Relaxed surfaces of ClBrP2Zn4 (I-42m)

Miller indices refer to the conventional cell with roughly a = 5.7 Å, c = 11.0 Å. A slab's termination, or an adsorbate's site, needn't be the most stable one. Unless it was free, the lattice is the bulk crystal's, which may come from another functional.

A (001) slab (6 Br, 6 Cl, 12 P and 24 Zn atoms), relaxed in r2SCAN with the first 20 atoms held:
48
Lattice="8.0861 0 0 0 8.0861 0 0 0 30.4159" pbc="T T F"
Br 0 0 12.462
Cl 4.043 0 12.462
Cl 0 4.043 12.462
Br 4.043 4.043 12.462
Zn 2.081 0 14.146
Zn 6.005 0 14.146
Zn 1.962 4.043 14.146
Zn 6.124 4.043 14.146
P 2.022 2.022 15.208
P 6.065 2.022 15.208
P 2.022 6.065 15.208
P 6.065 6.065 15.208
Zn 0 1.962 16.269
Zn 4.043 2.081 16.269
Zn 4.043 6.005 16.269
Zn 0 6.124 16.269
Cl 0 0 17.954
Br 4.043 0 17.954
Br 0 4.043 17.954
Cl 4.043 4.043 17.954
Br 4.043 0 6.826
Cl 0 0 6.977
Zn 1.983 0 8.251
Zn 6.103 0 8.251
Zn 2.056 4.043 9.179
Zn 6.03 4.043 9.179
P 2.023 1.889 9.679
P 6.063 1.889 9.679
P 2.023 6.197 9.679
P 6.063 6.197 9.679
Zn 0 1.991 10.747
Zn 0 6.095 10.747
Zn 4.043 1.893 10.757
Zn 4.043 6.193 10.757
Zn 1.982 0 19.645
Zn 6.104 0 19.645
Zn 2.065 4.043 19.637
Zn 6.021 4.043 19.637
P 2.019 2.01 20.715
P 6.067 2.01 20.715
P 2.019 6.076 20.715
P 6.067 6.076 20.715
Zn 0 2.429 21.697
Zn 4.043 2.378 21.705
Zn 0 5.657 21.697
Zn 4.043 5.708 21.705
Cl 0 4.043 23.351
Br 4.043 4.043 23.509

A (102) slab (6 Br, 6 Cl, 12 P and 24 Zn atoms), relaxed in r2SCAN:
48
Lattice="5.7177 0 0 0 15.8562 0 0 0 24.3498" pbc="T T F"
P 0.058 7.61 6.693
P 0.01 15.577 6.772
Br 5.693 3.672 7.214
Cl 5.639 11.583 7.341
Zn 4.888 9.435 7.602
Zn 4.719 1.47 7.727
Zn 4.435 6.118 7.706
Zn 4.338 14.109 7.732
Zn 1.478 7.299 8.418
Zn 1.332 15.227 8.579
Cl 2.857 1.725 9.132
Br 2.837 9.616 9.081
P 2.83 5.676 9.228
P 2.752 13.586 9.228
Zn 1.262 11.849 9.349
Zn 1.383 3.907 9.372
Zn 4.269 5.498 11.024
Zn 4.127 13.319 11.06
P 5.659 3.659 11.152
Cl 5.576 7.609 11.247
P 5.61 11.559 11.173
Br 5.62 15.523 11.158
Zn 4.245 1.896 11.47
Zn 4.268 9.734 11.489
Zn 1.387 3.332 12.879
Zn 1.409 11.349 12.861
Cl 2.717 13.475 13.103
P 2.8 1.569 13.198
Br 2.761 5.561 13.192
P 2.752 9.525 13.177
Zn 1.268 7.765 13.29
Zn 1.411 15.586 13.326
Zn 4.242 1.321 14.978
Zn 4.121 9.235 15.001
P 5.611 7.498 15.122
P 5.689 15.408 15.121
Cl 5.716 3.503 15.218
Br 5.696 11.468 15.269
Zn 4.191 5.857 15.771
Zn 4.337 13.785 15.932
Zn 1.86 3.758 16.622
Zn 1.479 6.975 16.618
Zn 1.576 14.966 16.643
Zn 2.029 11.649 16.747
Cl 2.78 9.501 17.009
Br 2.834 1.556 17.136
P 2.869 5.507 17.578
P 2.917 13.474 17.657

A (211) slab (5 Br, 5 Cl, 10 P and 20 Zn atoms), relaxed in r2SCAN with the first 16 atoms held:
40
Lattice="6.8197 0 0 -0.3711 10.5715 0 0 0 27.3418" pbc="T T F"
P 3.039 8.252 11.328
Zn 0.985 9.152 11.765
Br 2.026 4.471 11.951
Zn 6.255 5.096 12.21
P 1.013 0.689 12.574
Zn 5.779 1.635 12.9
Cl 6.449 7.479 13.196
Zn 3.929 8.016 13.418
P 5.436 3.697 13.819
Zn 3.382 4.597 14.256
Br 4.052 10.487 14.441
Zn 1.832 0.542 14.7
P 3.039 6.706 15.064
Zn 0.985 7.651 15.391
Cl 2.026 2.924 15.687
Zn 6.326 3.461 15.909
Br 4.617 3.726 6.759
Zn 2.611 3.488 7.919
Cl 2.01 6.178 8.312
P 1.092 2.023 8.539
Zn 6.195 3.442 8.874
Zn -0.028 6.713 9.212
Br -0.306 9.14 9.264
P 5.407 5.219 10.08
Zn 3.361 6.183 10.412
Zn 4.377 9.78 10.426
Cl 4.57 1.435 10.544
Zn 1.615 1.914 10.749
P 0.49 9.729 16.227
Br 6.567 5.981 16.797
Zn 5.702 0.185 16.943
Zn 3.975 6.767 17.133
P 6.017 2.247 17.835
Cl 3.97 9.097 18.017
Zn 1.054 9.184 18.332
Zn 4.46 3.629 18.492
P 3.904 5.71 19.223
Zn 5.718 7.031 19.658
Zn 2.087 6.814 19.887
P 0.572 8.339 20.387

A (103) slab (8 Br, 8 Cl, 16 P and 32 Zn atoms), relaxed in r2SCAN with the first 22 atoms held:
64
Lattice="10.578 0 0 3.0906 11.0099 0 0 0 26.2734" pbc="T T F"
Zn 4.078 0.296 10.925
Zn 5.624 5.801 10.925
Cl 7.248 3.904 11.595
Cl 8.793 9.409 11.595
Zn 9.622 4.679 12.265
Zn 11.168 10.183 12.265
P 10.992 2.853 12.366
P 12.537 8.358 12.366
Zn 2.487 3.8 12.512
Zn 4.033 9.305 12.512
Br 4.157 1.802 13.137
Br 5.703 7.307 13.137
Zn 6.623 2.639 13.762
Zn 8.168 8.144 13.762
P 7.901 0.751 13.908
P 9.446 6.256 13.908
Zn 10.02 1.597 14.008
Zn 11.566 7.102 14.008
Cl 2.612 5.205 14.678
Cl 4.157 10.71 14.678
Zn 3.441 0.475 15.349
Zn 4.986 5.98 15.349
Br 5.744 10.177 6.868
P 8.117 3.52 7.23
P 9.562 9.04 7.24
Zn 8.057 10.688 7.722
Zn 7.111 5.356 7.974
Zn 9.896 3.97 8.5
Zn 11.345 9.533 8.466
Cl 1.214 2.648 8.597
Cl 2.694 8.207 8.597
Zn 6.999 2.393 8.852
Zn 8.524 7.964 8.922
Zn 5.173 9.025 8.951
P 4.947 1.486 9.146
P 6.448 7.078 9.223
Zn 3.518 3.223 9.377
Br 8.756 0.485 9.943
Br 10.316 5.959 9.95
Zn 2.265 6.889 10.641
Zn 0.725 1.287 10.729
P 3.497 4.969 10.809
P 5.07 10.407 10.802
P 6.357 4.151 15.47
P 7.866 9.632 15.47
Zn 8.41 5.134 15.605
Zn 9.918 10.606 15.566
Br 10.14 3.085 16.32
Br 11.624 8.544 16.33
Zn 5.48 2.643 16.913
P 4.933 7.519 17.029
P 3.337 1.937 17.135
Zn 7.022 8.526 17.314
Zn 3.602 9.346 17.316
Zn 2.088 3.798 17.436
Cl 7.183 1.003 17.66
Cl 8.67 6.492 17.686
Zn 9.543 1.149 17.764
Zn 10.96 6.626 17.813
Zn 3.5 6.394 18.309
Zn 2.342 0.41 18.544
P 3.284 10.797 19.009
P 1.703 5.33 19.063
Br 7.135 9.776 19.411

A (103) slab (8 Br, 8 Cl, 16 P and 32 Zn atoms), relaxed in r2SCAN:
64
Lattice="5.7177 0 0 0 20.3686 0 0 0 26.2734" pbc="T T F"
Br 0.034 2.855 6.901
P 0.021 6.817 7.165
P 2.962 17.008 7.269
Zn 4.567 4.925 7.74
Zn 1.481 15.539 8.007
Zn 4.807 8.32 8.495
Zn 2.034 18.647 8.483
Cl 2.763 0.428 8.602
Cl 5.6 10.606 8.586
Zn 1.511 6.082 8.67
Zn 1.29 2.69 9.001
Zn 4.263 16.284 8.985
P 2.873 4.371 9.193
P 5.681 14.521 9.284
Zn 4.472 12.584 9.379
Br 5.71 18.48 9.938
Br 2.809 8.334 9.959
Zn 4.099 0.459 10.675
Zn 1.326 10.465 10.706
P 5.662 2.106 10.799
P 2.761 12.239 10.814
Zn 4.268 3.925 10.951
Zn 1.441 14.114 11.039
Cl 2.739 16.096 11.606
Cl 5.585 5.923 11.69
Zn 4.284 7.922 12.294
Zn 1.408 18.155 12.274
P 5.615 9.784 12.355
P 2.784 19.982 12.357
Zn 1.299 1.356 12.461
Zn 4.114 11.514 12.539
Br 2.772 3.53 13.143
Br 5.631 13.686 13.13
Zn 1.255 5.701 13.734
Zn 4.158 15.859 13.812
P 2.756 7.431 13.918
P 5.643 17.602 13.916
Zn 1.426 9.294 13.98
Zn 4.267 19.43 14
Cl 2.726 11.293 14.584
Cl 5.598 1.119 14.667
Zn 4.3 3.102 15.234
Zn 1.41 13.291 15.322
P 5.62 4.976 15.459
P 2.803 15.11 15.474
Zn 4.185 6.751 15.567
Zn 1.241 16.756 15.598
Br 5.668 8.881 16.315
Br 2.852 19.104 16.336
Zn 1.613 4.632 16.894
P 2.822 2.694 16.989
P 0.015 12.844 17.08
Zn 1.404 0.931 17.288
Zn 4.149 14.525 17.273
Zn 4.37 11.134 17.603
Cl 2.741 6.609 17.688
Cl 5.621 16.788 17.671
Zn 1.949 8.896 17.778
Zn 4.892 18.937 17.791
Zn 4.34 1.676 18.266
Zn 1.708 12.291 18.534
P 0.104 0.207 19.004
P 2.88 10.399 19.109
Br 2.893 14.361 19.373

A (105) slab (10 Br, 10 Cl, 20 P and 40 Zn atoms), relaxed in r2SCAN with the first 26 atoms held:
80
Lattice="11.4355 0 0 -2.8589 15.3131 0 0 0 24.1932" pbc="T T F"
P 2.859 13.629 10.559
P 8.577 13.629 10.559
Cl 2.859 4.638 11.071
Cl 8.577 4.638 11.071
Zn -1.472 9.285 11.091
Zn 4.246 9.285 11.091
Zn 1.387 15.305 11.052
Zn 7.105 15.305 11.052
P 0 10.961 11.584
P 5.718 10.961 11.584
Zn -1.387 12.715 12.047
Zn 4.33 12.715 12.047
Br 0 1.97 12.097
Br 5.718 1.97 12.097
Zn 1.472 6.537 12.146
Zn 7.189 6.537 12.146
P 2.859 8.292 12.609
P 8.577 8.292 12.609
Zn 4.246 3.948 13.141
Zn 9.964 3.948 13.141
Zn 1.387 9.968 13.103
Zn 7.105 9.968 13.103
Cl 0 14.614 13.122
Cl 5.718 14.614 13.122
P 0 5.623 13.635
P 5.718 5.623 13.635
P 3.043 6.387 7.04
P 8.779 6.432 6.981
Cl -2.724 15.26 7.018
Zn 7.262 4.883 7.386
Zn 1.549 4.815 7.494
Br 0.038 12.652 7.938
Br 5.734 12.594 7.969
Zn 10.406 1.51 8.163
Zn 4.307 2.017 8.499
P 0.011 3.558 8.5
P 5.816 3.653 8.547
Zn 10.044 5.345 8.539
Zn 2.127 7.805 8.512
Zn 7.878 7.828 8.482
Zn 4.359 5.432 8.627
Zn -1.467 14.413 8.867
Cl 2.841 9.864 9.094
Cl 8.571 9.884 9.083
Zn 4.563 14.346 9.211
P 8.602 0.986 9.476
P 2.739 0.922 9.593
Br 0.043 7.328 9.876
Br 5.801 7.352 9.886
Zn 1.29 12.019 9.986
Zn 7.049 11.999 10.019
Zn 1.5 2.803 10.112
Zn 7.328 2.781 10.101
Zn 1.501 1.136 14.079
Zn 7.328 1.158 14.093
Zn 4.144 7.228 14.207
Zn 9.913 7.259 14.175
Br 2.944 11.901 14.308
Br 8.619 11.922 14.317
P 2.738 3.017 14.6
P 8.602 2.953 14.717
Zn 7.423 4.908 14.982
Cl -0.014 9.383 15.1
Cl 5.709 9.373 15.111
Zn 1.39 4.838 15.326
P 5.814 0.286 15.645
Zn 1.501 13.817 15.563
P 0.013 0.382 15.693
Zn 4.306 1.922 15.694
Zn -0.735 11.446 15.677
Zn 5.023 11.426 15.716
Zn 7.183 13.911 15.659
Zn 10.406 2.428 16.03
Br 8.595 6.66 16.223
Br 2.895 6.599 16.257
Zn -1.309 14.434 16.697
Zn 4.402 14.371 16.81
P 0.185 12.86 17.149
Cl 0.133 3.991 17.176
P 5.92 12.825 17.217

A (105) slab (10 Br, 10 Cl, 20 P and 40 Zn atoms), relaxed in r2SCAN:
80
Lattice="5.7177 0 0 0 30.6262 0 0 0 24.1932" pbc="T T F"
P 2.949 6.404 7.049
P 0.196 21.735 7.054
Cl 0.063 30.6 7.082
Zn 4.367 20.211 7.407
Zn 1.459 4.815 7.494
Br 0.017 12.532 7.894
Br 2.748 27.94 7.976
Zn 4.577 1.508 8.22
Zn 1.444 17.283 8.404
P 5.669 3.55 8.533
P 2.898 18.951 8.51
Zn 4.944 23.13 8.522
Zn 4.251 5.31 8.552
Zn 2.035 7.76 8.57
Zn 1.407 20.713 8.711
Zn 1.38 29.822 8.933
Cl 2.746 9.885 9.091
Zn 4.484 14.196 9.141
Cl 5.614 25.207 9.09
P 2.795 0.972 9.547
P 5.581 16.198 9.496
Br 5.707 7.343 9.949
Br 2.853 22.666 9.872
Zn 1.537 2.799 10.047
Zn 1.31 11.867 9.96
Zn 4.04 27.428 9.986
Zn 4.322 18.045 10.126
P 2.783 13.559 10.512
P 5.655 28.965 10.571
Zn 1.377 15.292 11.022
Cl 5.685 19.869 10.957
Zn 4.131 9.398 11.141
Zn 1.215 24.785 11.12
Zn 4.153 30.587 11.064
Cl 2.787 4.628 11.152
P 5.667 11.01 11.604
P 2.822 26.326 11.618
Br 2.818 17.233 12.046
Zn 1.303 27.956 12.042
Br 5.676 2.02 12.147
Zn 1.377 6.522 12.123
Zn 4.236 12.73 12.071
Zn 4.162 21.923 12.151
P 2.808 8.243 12.589
P 5.681 23.553 12.575
Cl 5.646 14.625 13.041
Zn 1.273 9.854 13.052
Zn 1.294 19.292 13.129
Zn 4.074 25.094 13.073
Zn 4.236 3.961 13.171
Cl 2.826 30.009 13.236
P 2.796 20.913 13.622
P 5.641 5.694 13.681
Zn 1.463 1.208 14.067
Zn 4.396 16.453 14.147
Zn 4.169 7.385 14.233
Br 2.848 11.909 14.244
Zn 1.181 22.45 14.207
Br 5.712 27.212 14.321
P 5.654 18.281 14.646
P 2.722 3.054 14.697
Zn 1.625 5.056 15.052
Cl 5.604 9.368 15.103
Cl 2.755 24.672 15.103
Zn 4.239 20.057 15.26
Zn 4.266 29.166 15.482
Zn 4.894 11.492 15.623
Zn 1.392 13.942 15.641
P 0.039 0.301 15.684
P 2.81 15.702 15.66
Zn 2.085 26.749 15.672
Zn 4.303 1.97 15.789
Zn 1.718 17.744 15.973
Br 5.607 21.938 16.217
Br 2.876 6.721 16.299
Zn 4.317 14.437 16.699
Zn 1.509 29.668 16.786
P 0.09 12.849 17.144
Cl 2.922 19.279 17.112
P 3.055 28.143 17.14
